Relaxed crystal structures

BaIn2As2 (P63/mmc), relaxed in r2SCAN+rVV10:
{"group": "P6_3/mmc", "cell": {"a": 4.308, "c": 18.576}, "sites": [["Ba", "2a", 0, 0, 0], ["In", "4f", "1/3", "2/3", 0.1751], ["As", "4f", "1/3", "2/3", 0.6147]]}

Ba4As3 (I-43d), relaxed in r2SCAN+rVV10:
{"group": "I-43d", "cell": {"a": 9.913}, "sites": [["Ba", "16c", 0.0712, 0.0712, 0.0712], ["As", "12a", 0.375, 0, 0.25]]}

Ba3LaAs3 (R3c), relaxed in r2SCAN+rVV10:
{"group": "R3c", "cell": {"a": 13.916, "c": 8.269}, "sites": [["La", "6a", 0, 0, 0.145], ["Ba", "18b", 0.8818, 0.2574, 0.6402], ["As", "18b", 0.8447, 0.0377, 0.4343]]}

Ba3La2As4 (Cmcm), no spin, relaxed in r2SCAN+rVV10:
{"group": "Cmcm", "cell": {"a": 15.946, "b": 9.21, "c": 7.978}, "sites": [["Ba", "8e", 0.3342, 0, 0], ["Ba", "4c", 0, 0.2659, 0.25], ["La", "8g", 0.1217, 0.8869, 0.25], ["As", "8g", 0.2916, 0.6987, 0.25], ["As", "4c", 0, 0.6235, 0.25], ["As", "4a", 0, 0, 0]]}

BaCd2As2 (I4/mmm), no spin, relaxed in r2SCAN+rVV10:
{"group": "I4/mmm", "cell": {"a": 4.325, "c": 13.938}, "sites": [["Ba", "2a", 0, 0, 0], ["Cd", "4d", 0, 0.5, 0.25], ["As", "4e", 0, 0, 0.3746]]}

LiBaInAs2 (I-4m2), relaxed in r2SCAN+rVV10:
{"group": "I-4m2", "cell": {"a": 4.239, "c": 13.825}, "sites": [["Ba", "2a", 0, 0, 0], ["Li", "2c", 0, 0.5, 0.25], ["In", "2d", 0, 0.5, 0.75], ["As", "4e", 0, 0, 0.3693]]}

NaBaInAs2 (I-4m2), relaxed in r2SCAN+rVV10:
{"group": "I-4m2", "cell": {"a": 4.39, "c": 13.862}, "sites": [["Ba", "2a", 0, 0, 0], ["Na", "2c", 0, 0.5, 0.25], ["In", "2d", 0, 0.5, 0.75], ["As", "4e", 0, 0, 0.3746]]}

BaMgHgAs2 (I-4m2), relaxed in r2SCAN+rVV10:
{"group": "I-4m2", "cell": {"a": 4.292, "c": 13.883}, "sites": [["Ba", "2a", 0, 0, 0], ["Mg", "2c", 0, 0.5, 0.25], ["Hg", "2d", 0, 0.5, 0.75], ["As", "4e", 0, 0, 0.3725]]}

BaMgHgAs2 (P3m1), no spin, relaxed in r2SCAN+rVV10:
{"group": "P3m1", "cell": {"a": 4.498, "c": 7.679}, "sites": [["Ba", "1a", 0, 0, 0], ["Mg", "1b", "1/3", "2/3", 0.6185], ["Hg", "1c", "2/3", "1/3", 0.3665], ["As", "1b", "1/3", "2/3", 0.2624], ["As", "1c", "2/3", "1/3", 0.73]]}
